Relaxed structures from a DFT study of an adlayer of atomic Cl on Si-terminated PtSi(011) (axes b < a < c)

They can include metastable forms and reference structures, such as a clean host or a free molecule. Learned potentials proposed many of the starting structures, and made any amorphous part.

A slab (ClPt48Si48), relaxed in rev-vdW-DF2 with the first 48 atoms held:
97
Lattice="13.2958 0 0 -5.9615 11.8844 0 0 0 25" pbc="T T F"
Si 6.135 1.099 6
Si 12.101 1.52 6
Si 1.321 4.07 6
Si 7.286 4.491 6
Si -3.494 7.041 6
Si 2.472 7.462 6
Si 4.988 10.012 6
Si -2.342 10.433 6
Pt 3.877 0.831 6.859
Pt 8.06 2.352 6.859
Pt -0.938 3.802 6.859
Pt 3.245 5.323 6.859
Pt 7.544 6.773 6.859
Pt -1.569 8.294 6.859
Pt 2.729 9.744 6.859
Pt 6.912 11.265 6.859
Pt 10.164 0.376 7.21
Pt 1.167 1.826 7.21
Pt 5.35 3.347 7.21
Pt 9.648 4.797 7.21
Pt 0.535 6.318 7.21
Pt 4.834 7.768 7.21
Pt -4.279 9.289 7.21
Pt 0.019 10.739 7.21
Si 7.906 0.108 8.069
Si 10.422 2.658 8.069
Si 3.091 3.079 8.069
Si 5.607 5.629 8.069
Si -1.723 6.051 8.069
Si 0.793 8.601 8.069
Si 6.758 9.022 8.069
Si -4.021 11.572 8.069
Si 4.608 0.151 9.099
Si 7.124 2.701 9.099
Si -0.206 3.122 9.099
Si 2.31 5.672 9.099
Si 8.275 6.093 9.099
Si -2.505 8.643 9.099
Si 3.461 9.065 9.099
Si 5.977 11.615 9.099
Pt 0.567 0.984 9.958
Pt 4.866 2.433 9.958
Pt 9.049 3.955 9.958
Pt 0.051 5.405 9.958
Pt 4.234 6.926 9.958
Pt 8.533 8.376 9.958
Pt -0.58 9.897 9.958
Pt 3.719 11.347 9.958
Pt 6.953 0.472 10.264
Pt 11.175 1.966 10.262
Pt 2.141 3.44 10.261
Pt 6.363 4.94 10.265
Pt -2.684 6.419 10.273
Pt 1.548 7.91 10.264
Pt 5.808 9.384 10.267
Pt -3.268 10.881 10.265
Si 2.846 1.298 11.119
Si 8.942 1.641 11.12
Si -1.976 4.269 11.094
Si 4.131 4.609 11.122
Si 6.514 7.239 11.122
Si -0.691 7.596 11.109
Si 1.699 10.214 11.12
Si 7.798 10.549 11.119
Si -0.427 1.214 12.282
Si 5.537 1.648 12.291
Si 8.059 4.19 12.294
Si 0.742 4.601 12.281
Si 3.234 7.165 12.288
Si 9.219 7.571 12.287
Si -1.574 10.147 12.284
Si 4.392 10.549 12.289
Pt 10.545 0.974 13.034
Pt 5.73 3.957 13.046
Pt 0.894 6.913 13.041
Pt 5.222 8.364 13.044
Pt -3.898 9.883 13.043
Pt 0.405 11.348 13.049
Pt 1.546 2.424 13.053
Pt 10.039 5.382 13.097
Pt 3.576 0.427 13.198
Pt 7.841 1.893 13.204
Pt -1.24 3.402 13.173
Pt 3.03 4.871 13.207
Pt 7.264 6.367 13.2
Pt -1.78 7.862 13.21
Pt 2.428 9.331 13.196
Pt 6.696 10.805 13.2
Si -0.998 5.702 14.094
Si 1.299 0.159 14.161
Si 3.82 2.715 14.168
Si 9.774 3.124 14.152
Si 4.976 6.116 14.156
Si 7.496 8.654 14.166
Si 0.15 9.098 14.155
Si 2.676 11.625 14.167
Cl -0.649 5.455 16.123

A slab (Cl4Pt48Si48), relaxed in rev-vdW-DF2 with the first 48 atoms held:
100
Lattice="13.2958 0 0 -5.9615 11.8844 0 0 0 25" pbc="T T F"
Si 6.135 1.099 6
Si 12.101 1.52 6
Si 1.321 4.07 6
Si 7.286 4.491 6
Si -3.494 7.041 6
Si 2.472 7.462 6
Si 4.988 10.012 6
Si -2.342 10.433 6
Pt 3.877 0.831 6.859
Pt 8.06 2.352 6.859
Pt -0.938 3.802 6.859
Pt 3.245 5.323 6.859
Pt 7.544 6.773 6.859
Pt -1.569 8.294 6.859
Pt 2.729 9.744 6.859
Pt 6.912 11.265 6.859
Pt 10.164 0.376 7.21
Pt 1.167 1.826 7.21
Pt 5.35 3.347 7.21
Pt 9.648 4.797 7.21
Pt 0.535 6.318 7.21
Pt 4.834 7.768 7.21
Pt -4.279 9.289 7.21
Pt 0.019 10.739 7.21
Si 7.906 0.108 8.069
Si 10.422 2.658 8.069
Si 3.091 3.079 8.069
Si 5.607 5.629 8.069
Si -1.723 6.051 8.069
Si 0.793 8.601 8.069
Si 6.758 9.022 8.069
Si -4.021 11.572 8.069
Si 4.608 0.151 9.099
Si 7.124 2.701 9.099
Si -0.206 3.122 9.099
Si 2.31 5.672 9.099
Si 8.275 6.093 9.099
Si -2.505 8.643 9.099
Si 3.461 9.065 9.099
Si 5.977 11.615 9.099
Pt 0.567 0.984 9.958
Pt 4.866 2.433 9.958
Pt 9.049 3.955 9.958
Pt 0.051 5.405 9.958
Pt 4.234 6.926 9.958
Pt 8.533 8.376 9.958
Pt -0.58 9.897 9.958
Pt 3.719 11.347 9.958
Pt 6.949 0.469 10.265
Pt 11.173 1.965 10.265
Pt 2.126 3.443 10.267
Pt 6.365 4.93 10.267
Pt -2.679 6.411 10.265
Pt 1.544 7.907 10.265
Pt 5.794 9.385 10.267
Pt -3.264 10.872 10.267
Si 2.857 1.298 11.072
Si 8.942 1.631 11.126
Si -1.977 4.268 11.126
Si 4.12 4.62 11.072
Si 6.524 7.24 11.071
Si -0.687 7.574 11.126
Si 1.69 10.21 11.126
Si 7.787 10.563 11.072
Si -0.45 1.22 12.291
Si 5.534 1.63 12.291
Si 8.036 4.176 12.283
Si 0.704 4.599 12.283
Si 3.217 7.163 12.291
Si 9.201 7.573 12.291
Si -1.593 10.119 12.283
Si 4.371 10.541 12.283
Pt 10.527 0.967 13.047
Pt 10.013 5.386 13.047
Pt 0.898 6.909 13.047
Pt 0.385 11.328 13.047
Pt 1.54 2.392 13.061
Pt 5.688 3.935 13.061
Pt 5.207 8.334 13.061
Pt -3.941 9.877 13.061
Pt 3.565 0.42 13.156
Pt 7.828 1.896 13.208
Pt -1.242 3.39 13.208
Pt 3.018 4.861 13.156
Pt 7.232 6.362 13.156
Pt -1.801 7.838 13.208
Pt 2.425 9.332 13.208
Pt 6.685 10.803 13.156
Si 1.295 0.155 14.102
Si 3.798 2.712 14.103
Si 4.962 6.097 14.102
Si 7.465 8.654 14.103
Si 9.771 3.13 14.173
Si -1.01 5.68 14.173
Si 0.142 9.072 14.173
Si 2.657 11.623 14.173
Cl 0.913 0.344 16.124
Cl 4.137 2.455 16.125
Cl 4.58 6.285 16.124
Cl 7.805 8.398 16.125

A slab (Cl4Pt48Si48), relaxed in rev-vdW-DF2 with the first 48 atoms held:
100
Lattice="13.2958 0 0 -5.9615 11.8844 0 0 0 25" pbc="T T F"
Si 6.135 1.099 6
Si 12.101 1.52 6
Si 1.321 4.07 6
Si 7.286 4.491 6
Si -3.494 7.041 6
Si 2.472 7.462 6
Si 4.988 10.012 6
Si -2.342 10.433 6
Pt 3.877 0.831 6.859
Pt 8.06 2.352 6.859
Pt -0.938 3.802 6.859
Pt 3.245 5.323 6.859
Pt 7.544 6.773 6.859
Pt -1.569 8.294 6.859
Pt 2.729 9.744 6.859
Pt 6.912 11.265 6.859
Pt 10.164 0.376 7.21
Pt 1.167 1.826 7.21
Pt 5.35 3.347 7.21
Pt 9.648 4.797 7.21
Pt 0.535 6.318 7.21
Pt 4.834 7.768 7.21
Pt -4.279 9.289 7.21
Pt 0.019 10.739 7.21
Si 7.906 0.108 8.069
Si 10.422 2.658 8.069
Si 3.091 3.079 8.069
Si 5.607 5.629 8.069
Si -1.723 6.051 8.069
Si 0.793 8.601 8.069
Si 6.758 9.022 8.069
Si -4.021 11.572 8.069
Si 4.608 0.151 9.099
Si 7.124 2.701 9.099
Si -0.206 3.122 9.099
Si 2.31 5.672 9.099
Si 8.275 6.093 9.099
Si -2.505 8.643 9.099
Si 3.461 9.065 9.099
Si 5.977 11.615 9.099
Pt 0.567 0.984 9.958
Pt 4.866 2.433 9.958
Pt 9.049 3.955 9.958
Pt 0.051 5.405 9.958
Pt 4.234 6.926 9.958
Pt 8.533 8.376 9.958
Pt -0.58 9.897 9.958
Pt 3.719 11.347 9.958
Pt 6.947 0.468 10.265
Pt 11.182 1.96 10.272
Pt 2.132 3.44 10.27
Pt 6.363 4.937 10.262
Pt -2.685 6.414 10.27
Pt 1.548 7.901 10.256
Pt 5.806 9.382 10.261
Pt -3.268 10.876 10.264
Si 2.835 1.292 11.1
Si 8.938 1.649 11.078
Si -1.955 4.267 11.08
Si 4.127 4.616 11.111
Si 6.512 7.24 11.126
Si -0.688 7.59 11.106
Si 1.692 10.205 11.091
Si 7.797 10.548 11.127
Si -0.43 1.202 12.29
Si 5.548 1.617 12.278
Si 8.047 4.193 12.295
Si 0.745 4.578 12.285
Si 3.249 7.156 12.276
Si 9.209 7.563 12.289
Si -1.561 10.118 12.283
Si 4.398 10.546 12.293
Pt 5.713 3.93 13.046
Pt 0.907 6.891 13.021
Pt -3.888 9.873 13.026
Pt 10.514 0.968 13.064
Pt 1.553 2.395 13.101
Pt 10.044 5.361 13.066
Pt 5.217 8.369 13.053
Pt 0.402 11.32 13.098
Pt 3.586 0.42 13.176
Pt 7.848 1.898 13.172
Pt -1.222 3.394 13.168
Pt 3.033 4.879 13.213
Pt 7.248 6.355 13.205
Pt -1.784 7.831 13.205
Pt 2.415 9.327 13.166
Pt 6.693 10.802 13.215
Si 3.815 2.721 14.104
Si 9.801 3.129 14.11
Si -0.988 5.688 14.105
Si 0.139 9.058 14.146
Si 2.663 11.626 14.103
Si 1.3 0.139 14.153
Si 4.968 6.111 14.161
Si 7.493 8.651 14.175
Cl 4.146 2.49 16.134
Cl 9.4 3.327 16.128
Cl -0.627 5.471 16.131
Cl 2.991 11.35 16.128

A slab (Cl4Pt48Si48), relaxed in rev-vdW-DF2 with the first 48 atoms held:
100
Lattice="13.2958 0 0 -5.9615 11.8844 0 0 0 25" pbc="T T F"
Si 6.135 1.099 6
Si 12.101 1.52 6
Si 1.321 4.07 6
Si 7.286 4.491 6
Si -3.494 7.041 6
Si 2.472 7.462 6
Si 4.988 10.012 6
Si -2.342 10.433 6
Pt 3.877 0.831 6.859
Pt 8.06 2.352 6.859
Pt -0.938 3.802 6.859
Pt 3.245 5.323 6.859
Pt 7.544 6.773 6.859
Pt -1.569 8.294 6.859
Pt 2.729 9.744 6.859
Pt 6.912 11.265 6.859
Pt 10.164 0.376 7.21
Pt 1.167 1.826 7.21
Pt 5.35 3.347 7.21
Pt 9.648 4.797 7.21
Pt 0.535 6.318 7.21
Pt 4.834 7.768 7.21
Pt -4.279 9.289 7.21
Pt 0.019 10.739 7.21
Si 7.906 0.108 8.069
Si 10.422 2.658 8.069
Si 3.091 3.079 8.069
Si 5.607 5.629 8.069
Si -1.723 6.051 8.069
Si 0.793 8.601 8.069
Si 6.758 9.022 8.069
Si -4.021 11.572 8.069
Si 4.608 0.151 9.099
Si 7.124 2.701 9.099
Si -0.206 3.122 9.099
Si 2.31 5.672 9.099
Si 8.275 6.093 9.099
Si -2.505 8.643 9.099
Si 3.461 9.065 9.099
Si 5.977 11.615 9.099
Pt 0.567 0.984 9.958
Pt 4.866 2.433 9.958
Pt 9.049 3.955 9.958
Pt 0.051 5.405 9.958
Pt 4.234 6.926 9.958
Pt 8.533 8.376 9.958
Pt -0.58 9.897 9.958
Pt 3.719 11.347 9.958
Pt 6.941 0.471 10.269
Pt 11.175 1.96 10.269
Pt 2.138 3.44 10.263
Pt 6.359 4.938 10.261
Pt -2.688 6.418 10.271
Pt 1.544 7.904 10.259
Pt 5.802 9.38 10.26
Pt -3.262 10.876 10.276
Si 2.855 1.299 11.115
Si 8.932 1.65 11.075
Si -1.96 4.273 11.078
Si 4.131 4.606 11.124
Si 6.512 7.239 11.126
Si -0.697 7.596 11.111
Si 1.687 10.209 11.09
Si 7.798 10.54 11.1
Si -0.462 1.22 12.278
Si 5.531 1.641 12.281
Si 8.044 4.2 12.294
Si 0.723 4.597 12.285
Si 3.232 7.148 12.279
Si 9.193 7.583 12.294
Si -1.592 10.141 12.293
Si 4.38 10.546 12.285
Pt 1.533 2.4 13.045
Pt 0.887 6.907 13.025
Pt 5.2 8.368 13.038
Pt 10.503 0.963 13.069
Pt 5.726 3.951 13.05
Pt 10.031 5.377 13.072
Pt -3.925 9.888 13.096
Pt 0.393 11.327 13.091
Pt 3.594 0.435 13.213
Pt 7.841 1.899 13.165
Pt -1.246 3.402 13.17
Pt 3.014 4.858 13.204
Pt 7.242 6.366 13.213
Pt -1.802 7.859 13.211
Pt 2.408 9.328 13.164
Pt 6.693 10.812 13.183
Si 1.311 0.171 14.105
Si 9.784 3.131 14.108
Si -1.008 5.706 14.103
Si 0.128 9.081 14.141
Si 2.649 11.627 14.105
Si 3.823 2.714 14.163
Si 4.96 6.102 14.174
Si 7.469 8.646 14.158
Cl 0.926 0.366 16.131
Cl 9.394 3.32 16.128
Cl -0.637 5.457 16.123
Cl 2.983 11.35 16.129

A slab (Cl4Pt48Si48), relaxed in rev-vdW-DF2 with the first 48 atoms held:
100
Lattice="13.2958 0 0 -5.9615 11.8844 0 0 0 25" pbc="T T F"
Si 6.135 1.099 6
Si 12.101 1.52 6
Si 1.321 4.07 6
Si 7.286 4.491 6
Si -3.494 7.041 6
Si 2.472 7.462 6
Si 4.988 10.012 6
Si -2.342 10.433 6
Pt 3.877 0.831 6.859
Pt 8.06 2.352 6.859
Pt -0.938 3.802 6.859
Pt 3.245 5.323 6.859
Pt 7.544 6.773 6.859
Pt -1.569 8.294 6.859
Pt 2.729 9.744 6.859
Pt 6.912 11.265 6.859
Pt 10.164 0.376 7.21
Pt 1.167 1.826 7.21
Pt 5.35 3.347 7.21
Pt 9.648 4.797 7.21
Pt 0.535 6.318 7.21
Pt 4.834 7.768 7.21
Pt -4.279 9.289 7.21
Pt 0.019 10.739 7.21
Si 7.906 0.108 8.069
Si 10.422 2.658 8.069
Si 3.091 3.079 8.069
Si 5.607 5.629 8.069
Si -1.723 6.051 8.069
Si 0.793 8.601 8.069
Si 6.758 9.022 8.069
Si -4.021 11.572 8.069
Si 4.608 0.151 9.099
Si 7.124 2.701 9.099
Si -0.206 3.122 9.099
Si 2.31 5.672 9.099
Si 8.275 6.093 9.099
Si -2.505 8.643 9.099
Si 3.461 9.065 9.099
Si 5.977 11.615 9.099
Pt 0.567 0.984 9.958
Pt 4.866 2.433 9.958
Pt 9.049 3.955 9.958
Pt 0.051 5.405 9.958
Pt 4.234 6.926 9.958
Pt 8.533 8.376 9.958
Pt -0.58 9.897 9.958
Pt 3.719 11.347 9.958
Pt 6.943 0.475 10.273
Pt 11.176 1.967 10.263
Pt 2.13 3.446 10.273
Pt 6.365 4.931 10.273
Pt -2.681 6.409 10.262
Pt 1.547 7.904 10.267
Pt 5.803 9.384 10.259
Pt -3.27 10.877 10.256
Si 2.835 1.296 11.102
Si 8.939 1.652 11.119
Si -1.97 4.27 11.122
Si 4.121 4.621 11.079
Si 6.519 7.244 11.111
Si -0.686 7.569 11.096
Si 1.708 10.213 11.077
Si 7.795 10.552 11.122
Si -0.427 1.213 12.294
Si 5.551 1.628 12.294
Si 8.03 4.201 12.287
Si 0.707 4.603 12.292
Si 3.205 7.168 12.279
Si 9.186 7.593 12.279
Si -1.582 10.133 12.284
Si 4.395 10.553 12.284
Pt 10.524 0.975 13.047
Pt 10.013 5.407 13.027
Pt 5.197 8.354 13.048
Pt -3.896 9.894 13.041
Pt 1.553 2.413 13.087
Pt 5.687 3.941 13.068
Pt 0.888 6.91 13.095
Pt 0.402 11.313 13.08
Pt 3.579 0.429 13.182
Pt 7.839 1.921 13.218
Pt -1.241 3.377 13.199
Pt 3.025 4.887 13.173
Pt 7.241 6.374 13.204
Pt -1.789 7.831 13.173
Pt 2.427 9.354 13.173
Pt 6.686 10.795 13.204
Si 3.805 2.729 14.11
Si 4.97 6.117 14.108
Si 0.156 9.066 14.108
Si 2.664 11.65 14.105
Si 1.29 0.155 14.154
Si 9.774 3.162 14.158
Si -1.015 5.662 14.155
Si 7.483 8.652 14.169
Cl 4.126 2.457 16.137
Cl 4.621 6.334 16.136
Cl -0.224 9.239 16.135
Cl 3.03 11.41 16.127

A slab (Cl6Pt48Si48), relaxed in rev-vdW-DF2 with the first 48 atoms held:
102
Lattice="13.2958 0 0 -5.9615 11.8844 0 0 0 25" pbc="T T F"
Si 6.135 1.099 6
Si 12.101 1.52 6
Si 1.321 4.07 6
Si 7.286 4.491 6
Si -3.494 7.041 6
Si 2.472 7.462 6
Si 4.988 10.012 6
Si -2.342 10.433 6
Pt 3.877 0.831 6.859
Pt 8.06 2.352 6.859
Pt -0.938 3.802 6.859
Pt 3.245 5.323 6.859
Pt 7.544 6.773 6.859
Pt -1.569 8.294 6.859
Pt 2.729 9.744 6.859
Pt 6.912 11.265 6.859
Pt 10.164 0.376 7.21
Pt 1.167 1.826 7.21
Pt 5.35 3.347 7.21
Pt 9.648 4.797 7.21
Pt 0.535 6.318 7.21
Pt 4.834 7.768 7.21
Pt -4.279 9.289 7.21
Pt 0.019 10.739 7.21
Si 7.906 0.108 8.069
Si 10.422 2.658 8.069
Si 3.091 3.079 8.069
Si 5.607 5.629 8.069
Si -1.723 6.051 8.069
Si 0.793 8.601 8.069
Si 6.758 9.022 8.069
Si -4.021 11.572 8.069
Si 4.608 0.151 9.099
Si 7.124 2.701 9.099
Si -0.206 3.122 9.099
Si 2.31 5.672 9.099
Si 8.275 6.093 9.099
Si -2.505 8.643 9.099
Si 3.461 9.065 9.099
Si 5.977 11.615 9.099
Pt 0.567 0.984 9.958
Pt 4.866 2.433 9.958
Pt 9.049 3.955 9.958
Pt 0.051 5.405 9.958
Pt 4.234 6.926 9.958
Pt 8.533 8.376 9.958
Pt -0.58 9.897 9.958
Pt 3.719 11.347 9.958
Pt 6.948 0.47 10.261
Pt 11.171 1.961 10.258
Pt 2.126 3.442 10.267
Pt 6.365 4.929 10.268
Pt -2.686 6.413 10.271
Pt 1.551 7.902 10.274
Pt 5.792 9.381 10.268
Pt -3.268 10.87 10.264
Si 2.854 1.297 11.075
Si 8.941 1.634 11.127
Si -1.985 4.265 11.102
Si 4.121 4.619 11.082
Si 6.523 7.238 11.077
Si -0.692 7.587 11.081
Si 1.705 10.214 11.119
Si 7.787 10.557 11.074
Si -0.437 1.21 12.284
Si 5.53 1.634 12.294
Si 8.044 4.171 12.29
Si 0.715 4.597 12.287
Si 3.207 7.165 12.294
Si 9.2 7.56 12.289
Si -1.603 10.129 12.278
Si 4.376 10.544 12.28
Pt 10.541 0.968 13.037
Pt 0.386 11.318 13.049
Pt 1.542 2.396 13.068
Pt 5.691 3.941 13.061
Pt 10.02 5.372 13.099
Pt 0.871 6.906 13.076
Pt 5.207 8.332 13.055
Pt -3.94 9.87 13.064
Pt 3.563 0.422 13.164
Pt 7.822 1.883 13.21
Pt -1.247 3.392 13.181
Pt 3.019 4.871 13.172
Pt 7.242 6.36 13.163
Pt -1.79 7.848 13.176
Pt 2.437 9.341 13.218
Pt 6.688 10.798 13.161
Si 1.296 0.149 14.108
Si 3.8 2.718 14.108
Si -1.02 5.689 14.114
Si 4.968 6.104 14.11
Si 7.468 8.65 14.11
Si 0.16 9.08 14.11
Si 9.763 3.112 14.163
Si 2.673 11.624 14.174
Cl 0.91 0.352 16.127
Cl 4.154 2.446 16.125
Cl -0.692 5.418 16.138
Cl 4.575 6.298 16.129
Cl 7.812 8.402 16.132
Cl -0.212 9.296 16.132

A slab (Cl6Pt48Si48), relaxed in rev-vdW-DF2 with the first 48 atoms held:
102
Lattice="13.2958 0 0 -5.9615 11.8844 0 0 0 25" pbc="T T F"
Si 6.135 1.099 6
Si 12.101 1.52 6
Si 1.321 4.07 6
Si 7.286 4.491 6
Si -3.494 7.041 6
Si 2.472 7.462 6
Si 4.988 10.012 6
Si -2.342 10.433 6
Pt 3.877 0.831 6.859
Pt 8.06 2.352 6.859
Pt -0.938 3.802 6.859
Pt 3.245 5.323 6.859
Pt 7.544 6.773 6.859
Pt -1.569 8.294 6.859
Pt 2.729 9.744 6.859
Pt 6.912 11.265 6.859
Pt 10.164 0.376 7.21
Pt 1.167 1.826 7.21
Pt 5.35 3.347 7.21
Pt 9.648 4.797 7.21
Pt 0.535 6.318 7.21
Pt 4.834 7.768 7.21
Pt -4.279 9.289 7.21
Pt 0.019 10.739 7.21
Si 7.906 0.108 8.069
Si 10.422 2.658 8.069
Si 3.091 3.079 8.069
Si 5.607 5.629 8.069
Si -1.723 6.051 8.069
Si 0.793 8.601 8.069
Si 6.758 9.022 8.069
Si -4.021 11.572 8.069
Si 4.608 0.151 9.099
Si 7.124 2.701 9.099
Si -0.206 3.122 9.099
Si 2.31 5.672 9.099
Si 8.275 6.093 9.099
Si -2.505 8.643 9.099
Si 3.461 9.065 9.099
Si 5.977 11.615 9.099
Pt 0.567 0.984 9.958
Pt 4.866 2.433 9.958
Pt 9.049 3.955 9.958
Pt 0.051 5.405 9.958
Pt 4.234 6.926 9.958
Pt 8.533 8.376 9.958
Pt -0.58 9.897 9.958
Pt 3.719 11.347 9.958
Pt 6.945 0.465 10.267
Pt 11.18 1.958 10.27
Pt 2.129 3.439 10.269
Pt 6.361 4.929 10.255
Pt -2.687 6.413 10.27
Pt 1.547 7.901 10.258
Pt 5.798 9.382 10.266
Pt -3.263 10.871 10.273
Si 2.856 1.295 11.08
Si 8.938 1.643 11.077
Si -1.958 4.267 11.081
Si 4.125 4.616 11.111
Si 6.503 7.233 11.099
Si -0.69 7.589 11.115
Si 1.688 10.203 11.097
Si 7.791 10.559 11.08
Si -0.443 1.212 12.289
Si 5.541 1.613 12.28
Si 8.055 4.18 12.284
Si 0.734 4.584 12.285
Si 3.256 7.143 12.283
Si 9.218 7.562 12.293
Si -1.574 10.119 12.287
Si 4.394 10.532 12.29
Pt 5.719 3.925 13.033
Pt 0.907 6.894 13.024
Pt 10.511 0.958 13.068
Pt 1.552 2.386 13.07
Pt 10.034 5.365 13.077
Pt 5.222 8.348 13.097
Pt -3.926 9.869 13.064
Pt 0.404 11.314 13.098
Pt 3.587 0.42 13.167
Pt 7.845 1.893 13.171
Pt -1.233 3.397 13.172
Pt 3.027 4.863 13.212
Pt 7.242 6.355 13.175
Pt -1.786 7.844 13.223
Pt 2.431 9.318 13.168
Pt 6.7 10.811 13.176
Si 1.316 0.153 14.112
Si 3.815 2.717 14.108
Si 9.795 3.119 14.114
Si -0.996 5.693 14.107
Si 7.481 8.654 14.11
Si 0.148 9.066 14.145
Si 2.662 11.62 14.108
Si 4.959 6.089 14.153
Cl 0.918 0.352 16.129
Cl 4.174 2.493 16.131
Cl 9.396 3.321 16.13
Cl -0.627 5.456 16.127
Cl 7.805 8.379 16.133
Cl 2.984 11.354 16.134

A slab (Cl6Pt48Si48), relaxed in rev-vdW-DF2 with the first 48 atoms held:
102
Lattice="13.2958 0 0 -5.9615 11.8844 0 0 0 25" pbc="T T F"
Si 6.135 1.099 6
Si 12.101 1.52 6
Si 1.321 4.07 6
Si 7.286 4.491 6
Si -3.494 7.041 6
Si 2.472 7.462 6
Si 4.988 10.012 6
Si -2.342 10.433 6
Pt 3.877 0.831 6.859
Pt 8.06 2.352 6.859
Pt -0.938 3.802 6.859
Pt 3.245 5.323 6.859
Pt 7.544 6.773 6.859
Pt -1.569 8.294 6.859
Pt 2.729 9.744 6.859
Pt 6.912 11.265 6.859
Pt 10.164 0.376 7.21
Pt 1.167 1.826 7.21
Pt 5.35 3.347 7.21
Pt 9.648 4.797 7.21
Pt 0.535 6.318 7.21
Pt 4.834 7.768 7.21
Pt -4.279 9.289 7.21
Pt 0.019 10.739 7.21
Si 7.906 0.108 8.069
Si 10.422 2.658 8.069
Si 3.091 3.079 8.069
Si 5.607 5.629 8.069
Si -1.723 6.051 8.069
Si 0.793 8.601 8.069
Si 6.758 9.022 8.069
Si -4.021 11.572 8.069
Si 4.608 0.151 9.099
Si 7.124 2.701 9.099
Si -0.206 3.122 9.099
Si 2.31 5.672 9.099
Si 8.275 6.093 9.099
Si -2.505 8.643 9.099
Si 3.461 9.065 9.099
Si 5.977 11.615 9.099
Pt 0.567 0.984 9.958
Pt 4.866 2.433 9.958
Pt 9.049 3.955 9.958
Pt 0.051 5.405 9.958
Pt 4.234 6.926 9.958
Pt 8.533 8.376 9.958
Pt -0.58 9.897 9.958
Pt 3.719 11.347 9.958
Pt 6.944 0.466 10.266
Pt 11.182 1.958 10.269
Pt 2.13 3.442 10.271
Pt 6.36 4.93 10.259
Pt -2.684 6.408 10.266
Pt 1.554 7.9 10.269
Pt 5.797 9.384 10.271
Pt -3.269 10.873 10.259
Si 2.834 1.293 11.099
Si 8.941 1.645 11.076
Si -1.955 4.264 11.079
Si 4.121 4.619 11.117
Si 6.501 7.236 11.099
Si -0.688 7.587 11.076
Si 1.712 10.206 11.079
Si 7.789 10.562 11.117
Si -0.42 1.209 12.287
Si 5.541 1.611 12.279
Si 8.049 4.177 12.287
Si 0.738 4.593 12.293
Si 3.247 7.151 12.287
Si 9.208 7.553 12.279
Si -1.58 10.119 12.287
Si 4.406 10.535 12.293
Pt 5.714 3.922 13.032
Pt -3.915 9.864 13.032
Pt 10.52 0.959 13.062
Pt 1.553 2.407 13.108
Pt 10.035 5.355 13.066
Pt 0.891 6.901 13.062
Pt 5.22 8.349 13.108
Pt 0.406 11.297 13.066
Pt 3.573 0.416 13.179
Pt 7.847 1.883 13.168
Pt -1.225 3.391 13.165
Pt 3.028 4.883 13.228
Pt 7.241 6.358 13.179
Pt -1.782 7.825 13.168
Pt 2.442 9.333 13.165
Pt 6.695 10.825 13.227
Si 3.815 2.724 14.109
Si 9.798 3.118 14.11
Si -0.997 5.679 14.112
Si 7.482 8.667 14.109
Si 0.169 9.06 14.11
Si 2.671 11.621 14.112
Si 1.291 0.156 14.158
Si 4.958 6.098 14.158
Cl 4.178 2.455 16.128
Cl 9.39 3.318 16.125
Cl -0.657 5.423 16.133
Cl 7.846 8.397 16.128
Cl -0.24 9.261 16.125
Cl 3.011 11.365 16.133

A slab (Cl6Pt48Si48), relaxed in rev-vdW-DF2 with the first 48 atoms held:
102
Lattice="13.2958 0 0 -5.9615 11.8844 0 0 0 25" pbc="T T F"
Si 6.135 1.099 6
Si 12.101 1.52 6
Si 1.321 4.07 6
Si 7.286 4.491 6
Si -3.494 7.041 6
Si 2.472 7.462 6
Si 4.988 10.012 6
Si -2.342 10.433 6
Pt 3.877 0.831 6.859
Pt 8.06 2.352 6.859
Pt -0.938 3.802 6.859
Pt 3.245 5.323 6.859
Pt 7.544 6.773 6.859
Pt -1.569 8.294 6.859
Pt 2.729 9.744 6.859
Pt 6.912 11.265 6.859
Pt 10.164 0.376 7.21
Pt 1.167 1.826 7.21
Pt 5.35 3.347 7.21
Pt 9.648 4.797 7.21
Pt 0.535 6.318 7.21
Pt 4.834 7.768 7.21
Pt -4.279 9.289 7.21
Pt 0.019 10.739 7.21
Si 7.906 0.108 8.069
Si 10.422 2.658 8.069
Si 3.091 3.079 8.069
Si 5.607 5.629 8.069
Si -1.723 6.051 8.069
Si 0.793 8.601 8.069
Si 6.758 9.022 8.069
Si -4.021 11.572 8.069
Si 4.608 0.151 9.099
Si 7.124 2.701 9.099
Si -0.206 3.122 9.099
Si 2.31 5.672 9.099
Si 8.275 6.093 9.099
Si -2.505 8.643 9.099
Si 3.461 9.065 9.099
Si 5.977 11.615 9.099
Pt 0.567 0.984 9.958
Pt 4.866 2.433 9.958
Pt 9.049 3.955 9.958
Pt 0.051 5.405 9.958
Pt 4.234 6.926 9.958
Pt 8.533 8.376 9.958
Pt -0.58 9.897 9.958
Pt 3.719 11.347 9.958
Pt 6.946 0.464 10.256
Pt 11.178 1.961 10.267
Pt 2.126 3.445 10.271
Pt 6.358 4.93 10.256
Pt -2.687 6.412 10.27
Pt 1.552 7.901 10.273
Pt 5.795 9.385 10.272
Pt -3.27 10.871 10.27
Si 2.852 1.299 11.076
Si 8.943 1.625 11.096
Si -1.957 4.268 11.082
Si 4.12 4.622 11.116
Si 6.499 7.237 11.099
Si -0.691 7.59 11.082
Si 1.709 10.21 11.115
Si 7.785 10.56 11.081
Si -0.448 1.223 12.287
Si 5.526 1.633 12.277
Si 8.042 4.187 12.285
Si 0.73 4.607 12.292
Si 3.232 7.168 12.291
Si 9.202 7.567 12.291
Si -1.608 10.13 12.282
Si 4.373 10.559 12.288
Pt 5.709 3.937 13.04
Pt 0.382 11.321 13.033
Pt 10.522 0.979 13.098
Pt 1.543 2.402 13.075
Pt 10.028 5.368 13.071
Pt 0.887 6.913 13.072
Pt 5.209 8.363 13.094
Pt -3.945 9.878 13.07
Pt 3.567 0.432 13.17
Pt 7.835 1.883 13.175
Pt -1.231 3.408 13.176
Pt 3.022 4.885 13.22
Pt 7.232 6.363 13.178
Pt -1.784 7.847 13.178
Pt 2.441 9.34 13.215
Pt 6.685 10.826 13.171
Si 1.298 0.163 14.115
Si 3.8 2.733 14.109
Si 9.787 3.128 14.109
Si -1.005 5.696 14.115
Si 7.464 8.668 14.11
Si 0.167 9.086 14.109
Si 4.948 6.114 14.152
Si 2.666 11.613 14.155
Cl 0.92 0.361 16.136
Cl 4.176 2.491 16.127
Cl 9.388 3.307 16.13
Cl -0.656 5.434 16.134
Cl 7.793 8.389 16.132
Cl -0.211 9.31 16.128
